Relaxed structures from a DFT study of the Σ3 (11-1)/(-1-15)[1-10] asymmetric tilt grain boundary in rock-salt HfN

They can include metastable forms and reference structures, such as a clean host or a free molecule. Learned potentials proposed many of the starting structures, and made any amorphous part.

One form of the boundary (32 Hf and 32 N atoms), relaxed in r2SCAN:
64
Lattice="3.1999 0 0 1.5999 8.3136 0.0033 -1.5999 -3.1615 29.5676" pbc="T T T"
N 1.6 0 0
N 1.6 5.549 0.007
Hf 1.6 1.855 1.28
Hf 3.2 4.614 1.271
Hf 1.6 7.383 1.3
N 3.2 0.917 2.596
N 1.6 3.709 2.616
N 3.2 6.459 2.636
Hf 1.6 0.016 3.938
Hf 3.2 2.771 3.938
Hf 1.6 5.544 3.972
N 1.6 1.919 5.235
N 3.2 4.623 5.241
N 1.6 7.352 5.152
Hf 0 0.907 6.428
Hf 1.6 3.62 6.596
Hf 3.2 6.5 6.624
N 3.2 2.762 7.705
N 3.2 6.229 8.77
Hf 0 -0.689 9.1
N 1.6 0.846 9.729
Hf 3.2 2.378 9.749
N 1.6 3.813 10.45
Hf 3.2 5.381 10.673
N 1.6 6.912 11.269
Hf 1.6 0.163 11.768
N 0 1.702 12.161
Hf 1.6 3.198 12.625
N 3.2 4.757 12.962
Hf 1.6 6.268 13.478
N 1.6 -0.504 13.924
Hf 0 1.032 14.369
N 1.6 2.582 14.784
Hf 3.2 4.131 15.199
N 1.6 5.668 15.645
Hf 1.6 -1.104 16.091
N 0 0.407 16.606
Hf 1.6 1.965 16.944
N 3.2 3.462 17.408
Hf 1.6 5 17.801
N 1.6 -1.748 18.3
Hf 0 -0.217 18.896
N 1.6 1.35 19.119
Hf 0 2.785 19.819
N 1.6 4.317 19.84
Hf 3.2 5.853 20.468
N 0 -1.065 20.799
N 0 2.402 21.864
Hf 0 -1.336 22.945
Hf 1.6 1.544 22.973
Hf 3.2 4.257 23.141
N 0 0.541 24.328
N 1.6 3.245 24.334
N 1.6 -2.188 24.416
Hf 1.6 -0.381 25.597
Hf 0 2.393 25.631
Hf 1.6 5.148 25.63
N 0 -1.295 26.932
N 1.6 1.455 26.953
N 0 4.247 26.973
Hf 1.6 -2.219 28.269
Hf 0 0.549 28.297
Hf 1.6 3.309 28.288
N 1.6 -0.385 29.562

One form of the boundary (HfN), relaxed in r2SCAN:
{"group": "C2/m", "cell": {"a": 16.627, "b": 3.2, "c": 27.6, "beta": 103.11}, "sites": [["Hf", "2d", 0, 0.5, 0.5], ["Hf", "4i", 0.0167, 0, 0.4002], ["Hf", "4i", 0.0394, 0.5, 0.3038], ["Hf", "4i", 0.0532, 0, 0.1504], ["Hf", "4i", 0.0737, 0.5, 0.0479], ["Hf", "4i", 0.0926, 0, 0.9523], ["Hf", "4i", 0.1106, 0.5, 0.8529], ["Hf", "4i", 0.1275, 0, 0.7581], ["Hf", "4i", 0.1375, 0.5, 0.6604], ["Hf", "4i", 0.1531, 0, 0.5631], ["Hf", "4i", 0.1727, 0.5, 0.4672], ["Hf", "4i", 0.1956, 0, 0.3687], ["Hf", "4i", 0.1971, 0, 0.2426], ["Hf", "4i", 0.224, 0.5, 0.1463], ["Hf", "4i", 0.2396, 0, 0.0471], ["N", "2a", 0, 0, 0], ["N", "4i", 0.0181, 0.5, 0.902], ["N", "4i", 0.0439, 0, 0.8112], ["N", "4i", 0.0503, 0, 0.6798], ["N", "4i", 0.0675, 0.5, 0.5808], ["N", "4i", 0.0848, 0, 0.4815], ["N", "4i", 0.1028, 0.5, 0.3832], ["N", "4i", 0.1198, 0, 0.2931], ["N", "4i", 0.1317, 0.5, 0.1928], ["N", "4i", 0.1475, 0, 0.0982], ["N", "4i", 0.166, 0.5, 0.9996], ["N", "4i", 0.1858, 0, 0.9039], ["N", "4i", 0.2042, 0.5, 0.8085], ["N", "4i", 0.2206, 0, 0.6418], ["N", "4i", 0.2407, 0.5, 0.5483]]}

One form of the boundary (28 Hf and 28 N atoms), relaxed in r2SCAN:
56
Lattice="3.1999 0 0 1.5999 8.3136 0.0019 1.5999 1.12 25.8685" pbc="T T T"
N 0 0 0
N 1.6 2.782 0.026
Hf 3.2 1.85 1.323
Hf 1.6 4.622 1.305
Hf 3.2 7.386 1.258
N 1.6 0.951 2.634
N 3.2 3.644 2.646
N 1.6 6.488 2.572
Hf 3.2 5.526 3.894
Hf 4.8 8.31 3.945
Hf 1.6 2.852 4.127
N 3.2 1.82 5.109
N 1.6 4.731 5.1
N 3.2 7.35 5.063
Hf 1.6 6.504 6.414
Hf 3.2 1.471 7.175
N 1.6 2.873 7.765
Hf 3.2 4.36 8.173
N 4.8 5.934 8.593
Hf 3.2 7.513 8.961
N 3.2 0.727 9.456
Hf 1.6 2.208 9.899
N 3.2 3.809 10.283
Hf 4.8 5.359 10.73
N 3.2 6.874 11.191
Hf 4.8 8.415 11.607
N 1.6 1.637 12.095
Hf 3.2 3.197 12.477
N 4.8 4.72 12.934
Hf 3.2 6.243 13.391
N 4.8 7.802 13.773
Hf 1.6 1.025 14.262
N 3.2 2.566 14.677
Hf 1.6 4.081 15.138
N 3.2 5.63 15.585
Hf 4.8 7.231 15.969
N 3.2 8.712 16.412
Hf 3.2 1.926 16.907
N 1.6 3.505 17.275
Hf 3.2 5.079 17.695
N 4.8 6.566 18.103
Hf 3.2 7.968 18.693
Hf 4.8 2.935 19.455
N 3.2 2.089 20.806
N 4.8 4.708 20.769
N 3.2 7.619 20.759
Hf 4.8 6.587 21.741
Hf 1.6 1.13 21.923
Hf 3.2 3.914 21.975
N 3.2 5.796 23.222
N 4.8 8.489 23.235
N 4.8 2.951 23.297
Hf 3.2 7.59 24.545
Hf 3.2 2.053 24.61
Hf 4.8 4.818 24.563
N 4.8 6.657 25.842

One form of the boundary (66 Hf and 66 N atoms), relaxed in r2SCAN:
132
Lattice="6.3998 0 -0.0006 1.5999 8.3136 -0.0006 -0.0073 2.1816 30.2564" pbc="T T T"
N 4.796 0 0.005
N 3.2 2.759 0.008
N 6.399 2.76 0.009
Hf 1.598 1.838 1.305
Hf 4.8 1.839 1.299
Hf 3.195 4.623 1.27
Hf 6.404 4.625 1.276
Hf 1.602 7.396 1.297
Hf 4.797 7.393 1.298
N 3.2 0.91 2.638
N 6.397 0.908 2.644
N 1.599 3.698 2.593
N 4.8 3.686 2.571
N 3.197 6.487 2.636
N 6.402 6.481 2.634
Hf 3.2 2.761 3.943
Hf 6.398 2.762 3.942
Hf 1.6 5.529 3.912
Hf 4.799 5.501 3.902
Hf 6.406 8.373 4.038
Hf 3.191 8.383 4.051
N 1.599 1.915 5.076
N 4.8 1.907 5.086
N 3.207 4.621 5.155
N 6.391 4.622 5.155
N 1.6 7.33 5.196
N 4.799 7.312 5.209
Hf 1.599 3.634 6.477
Hf 4.801 3.624 6.484
Hf 3.254 6.559 6.562
Hf 6.344 6.558 6.561
N 4.8 5.523 7.737
N 3.191 8.248 7.849
N 6.405 8.246 7.845
Hf 3.202 1.299 8.113
Hf 6.395 1.322 8.089
N 4.795 2.832 8.57
N 1.599 2.957 8.612
Hf 3.226 4.519 9.013
Hf 6.371 4.518 9.021
N 1.592 6.009 9.548
Hf 3.149 7.532 9.894
Hf 6.449 7.535 9.889
N 3.202 0.803 10.258
N 6.391 0.769 10.285
Hf 1.602 2.325 10.708
Hf 4.789 2.345 10.715
N 3.168 3.84 11.207
N 6.422 3.845 11.213
Hf 4.792 5.413 11.638
Hf 1.598 5.39 11.655
N 6.412 6.948 12.089
N 3.179 6.953 12.089
Hf 1.595 8.473 12.533
Hf 4.796 8.475 12.513
N 1.594 1.711 12.937
N 4.797 1.711 12.918
Hf 3.204 3.24 13.391
Hf 6.385 3.243 13.379
N 1.592 4.776 13.843
N 4.798 4.777 13.84
Hf 3.204 6.326 14.226
Hf 6.386 6.327 14.238
N 1.597 7.863 14.697
N 4.794 7.861 14.686
Hf 4.784 1.095 15.116
Hf 3.206 9.399 15.14
N 3.196 2.633 15.571
N 6.393 2.631 15.559
Hf 1.603 4.167 16.019
Hf 4.785 4.168 16.03
N 3.191 5.717 16.416
N 6.397 5.718 16.413
Hf 1.604 7.25 16.878
Hf 4.786 7.254 16.866
N 3.192 8.782 17.339
N 6.396 8.782 17.319
Hf 3.193 2.018 17.744
Hf 6.394 2.02 17.724
N 1.577 3.546 18.168
N 4.81 3.541 18.167
Hf 3.197 5.081 18.619
Hf 6.392 5.104 18.602
N 1.567 6.649 19.044
N 4.822 6.654 19.049
Hf 3.2 8.148 19.541
Hf 6.387 8.169 19.548
N 1.599 9.725 19.972
N 4.788 9.691 19.999
Hf 1.54 2.959 20.368
Hf 4.841 2.962 20.362
N 6.398 4.484 20.709
Hf 1.618 5.976 21.235
Hf 4.764 5.975 21.243
N 6.391 7.537 21.644
N 3.195 7.662 21.686
Hf 4.787 9.194 22.144
Hf 1.594 9.171 22.168
N 1.585 2.248 22.412
N 4.798 2.245 22.408
N 3.189 4.971 22.519
Hf 1.645 3.936 23.695
Hf 4.736 3.935 23.694
Hf 3.189 6.87 23.772
Hf 6.391 6.859 23.78
N 3.191 3.182 25.048
N 6.39 3.164 25.061
N 1.598 5.871 25.101
N 4.783 5.872 25.101
N 3.189 8.586 25.171
N 6.391 8.579 25.18
Hf 1.583 2.12 26.218
Hf 4.799 2.111 26.206
Hf 6.389 4.965 26.344
Hf 1.591 7.732 26.315
Hf 4.79 7.733 26.313
Hf 3.191 4.993 26.354
N 1.588 4.013 27.623
N 4.793 4.007 27.621
N 1.592 9.585 27.613
N 4.789 9.584 27.619
N 3.19 6.808 27.685
N 6.39 6.796 27.664
Hf 3.192 3.101 28.958
Hf 6.388 3.098 28.959
Hf 1.586 5.868 28.981
Hf 4.794 5.871 28.986
Hf 3.189 8.655 28.957
Hf 6.392 8.656 28.952
N 1.59 7.733 30.248
N 4.789 7.735 30.248
N 3.193 10.494 30.251

The cleaved cell (6 Hf and 6 N atoms, net moment 0.5 μB), relaxed in r2SCAN with forces of up to 0.15 eV/Å left:
12
Lattice="1.5999 2.7712 0 -1.5999 2.7712 0 0 0 28.6762" pbc="T T F"
Hf 0.001 3.695 7.305
N -1.599 2.771 8.615
Hf 0.001 1.847 9.85
N 0.001 3.695 11.193
Hf -1.599 2.771 12.527
N 0.001 1.847 13.793
Hf 0.001 3.695 15.09
N -1.599 2.771 16.45
Hf 0.001 1.847 17.742
N 0.001 3.695 18.935
Hf -1.599 2.771 20.606
N 0.001 1.847 21.371
